Relaxed crystal structures

Mn3IrB (Pm-3m), relaxed in r2SCAN:
{"group": "Pm-3m", "cell": {"a": 3.967}, "sites": [["Ir", "1a", 0, 0, 0], ["B", "1b", 0.5, 0.5, 0.5], ["Mn", "3c", 0, 0.5, 0.5]]}

Mn2FeIr (P3121), relaxed in r2SCAN:
{"group": "P3_121", "cell": {"a": 5.33, "c": 6.54}, "sites": [["Ir", "3a", 0.3223, 0, "1/3"], ["Fe", "3a", 0.8341, 0, "1/3"], ["Mn", "6c", 0.3251, 0.5002, 0.3247]]}

Mn2FeGa (P4/mmm), relaxed in r2SCAN:
{"group": "P4/mmm", "cell": {"a": 3.867, "c": 3.556}, "sites": [["Ga", "1a", 0, 0, 0], ["Fe", "1c", 0.5, 0.5, 0], ["Mn", "2e", 0, 0.5, 0.5]]}

Mn2FeRu (I4/mmm), relaxed in r2SCAN:
{"group": "I4/mmm", "cell": {"a": 3.676, "c": 7.715}, "sites": [["Ru", "2a", 0, 0, 0], ["Fe", "2b", 0, 0, 0.5], ["Mn", "4d", 0, 0.5, 0.25]]}
